Relaxed structures: Fm-3m PbTe(110) on F-43m BeSe(110)

2 cells of PbTe(110) on 3 of BeSe(110), with [001] along [1-1-2]; the film is strained by −3.0% and −3.0% in the plane and +2.5% along its normal. The learned potential PET-MAD placed the film on the substrate, for up to three pairs of terminations. DFT then relaxed up to 6 Å on each side of the interface, with the rest of the substrate held and the rest of the film rigid, and the same atoms of each slab alone.

The interface (30 Be, 20 Pb, 30 Se and 20 Te atoms), relaxed in r2SCAN+rVV10:
100
Lattice="3.6455 5.1555 0 -7.291 5.1555 0 0 0 53.76" pbc="T T F"
Se 0.002 1.208 6.552
Se -3.643 6.363 6.552
Se 0.002 6.363 6.552
Be -1.821 2.209 7.1
Be -5.466 7.365 7.1
Be -1.821 7.365 7.1
Be 0.003 0.011 8.431
Be -3.643 5.167 8.431
Be 0.003 5.167 8.431
Se -5.467 3.871 8.493
Se -1.821 3.871 8.493
Se 1.824 3.871 8.493
Se 0.001 1.28 10.3
Be -1.821 2.573 10.322
Se -3.645 6.436 10.3
Se 0.001 6.436 10.3
Be -5.467 7.729 10.322
Be -1.821 7.729 10.322
Be 0 0 12.121
Se -5.468 3.867 12.121
Se -1.823 3.867 12.121
Se 1.823 3.867 12.121
Be -3.646 5.155 12.121
Be 0 5.155 12.121
Se 0 1.289 13.944
Be -1.823 2.578 13.944
Be 1.823 2.578 13.944
Se -3.646 6.444 13.944
Se 0 6.444 13.944
Be -1.823 7.733 13.944
Be 0 0 15.767
Se -5.468 3.867 15.767
Se -1.823 3.867 15.767
Se 1.823 3.867 15.767
Be -3.646 5.155 15.767
Be 0 5.155 15.767
Se 0 1.289 17.589
Be -1.823 2.578 17.589
Be 1.823 2.578 17.589
Se -3.646 6.444 17.589
Se 0 6.444 17.589
Be -1.823 7.733 17.589
Be -0.003 0.006 19.436
Se -1.815 3.861 19.411
Se 1.823 3.858 19.414
Be -3.649 5.147 19.387
Be 0.007 5.151 19.381
Se -1.83 9.022 19.398
Be 1.797 2.56 21.248
Se -3.656 6.451 21.216
Se 0.007 6.487 21.189
Be -1.843 7.759 21.243
Se 0.004 1.264 21.304
Be -1.778 2.574 21.255
Be -3.667 4.786 22.589
Be -0.014 4.86 22.571
Se -1.802 3.832 23.12
Se 1.806 3.842 23.066
Se -1.823 8.915 23.102
Be -3.608 10.206 23.115
Te -0.021 0.651 25.627
Pb 1.867 3.047 26.051
Pb -1.879 5.552 26.145
Te -3.677 2.969 26.16
Pb -5.592 4.387 28.016
Te 0.019 4.308 28.215
Pb -1.886 1.778 28.262
Te -3.631 6.864 28.315
Te 0.004 0.436 30.682
Te -3.641 3.014 30.682
Pb 1.827 3.014 30.682
Pb -1.819 5.592 30.682
Pb -1.819 1.725 33.039
Pb -5.464 4.303 33.039
Te 0.004 4.303 33.039
Te -3.641 6.881 33.039
Te 0.004 0.436 35.396
Te -3.641 3.014 35.396
Pb 1.827 3.014 35.396
Pb -1.819 5.592 35.396
Pb -1.819 1.725 37.753
Pb -5.464 4.303 37.753
Te 0.004 4.303 37.753
Te -3.641 6.881 37.753
Te 0.004 0.436 40.11
Te -3.641 3.014 40.11
Pb 1.827 3.014 40.11
Pb -1.819 5.592 40.11
Pb -1.819 1.725 42.467
Pb -5.464 4.303 42.467
Te 0.004 4.303 42.467
Te -3.641 6.881 42.467
Te 0.002 0.434 44.921
Te -3.643 3.012 44.921
Pb 1.828 3.013 45.07
Pb -1.817 5.591 45.07
Pb -1.82 1.728 47.04
Pb -5.466 4.306 47.04
Te -0.001 4.294 47.231
Te -3.647 6.872 47.231

The strained slab of Fm-3m PbTe(110) alone (20 Pb and 20 Te atoms), relaxed in r2SCAN+rVV10:
40
Lattice="3.6455 5.1555 0 -7.291 5.1555 0 0 0 34.56" pbc="T T F"
Te 0.001 0.413 6.616
Te -3.645 2.99 6.616
Pb 1.841 3.014 6.85
Pb -1.811 5.582 6.852
Pb -1.822 1.701 8.793
Pb -5.467 4.279 8.792
Te -0.002 4.274 8.953
Te -3.648 6.852 8.953
Te 0.001 0.411 11.382
Te -3.645 2.989 11.382
Pb 1.824 2.989 11.382
Pb -1.822 5.567 11.382
Pb -1.822 1.7 13.739
Pb -5.467 4.278 13.739
Te 0.001 4.278 13.739
Te -3.645 6.856 13.739
Te 0.001 0.411 16.096
Te -3.645 2.989 16.096
Pb 1.824 2.989 16.096
Pb -1.822 5.567 16.096
Pb -1.822 1.7 18.453
Pb -5.467 4.278 18.453
Te 0.001 4.278 18.453
Te -3.645 6.856 18.453
Te 0.001 0.411 20.81
Te -3.645 2.989 20.81
Pb 1.824 2.989 20.81
Pb -1.822 5.567 20.81
Pb -1.822 1.7 23.167
Pb -5.467 4.278 23.167
Te 0.001 4.278 23.167
Te -3.645 6.856 23.167
Te -0.001 0.41 25.62
Te -3.647 2.987 25.62
Pb 1.825 2.988 25.77
Pb -1.82 5.566 25.77
Pb -1.824 1.703 27.739
Pb -5.469 4.281 27.739
Te -0.004 4.269 27.931
Te -3.65 6.847 27.931
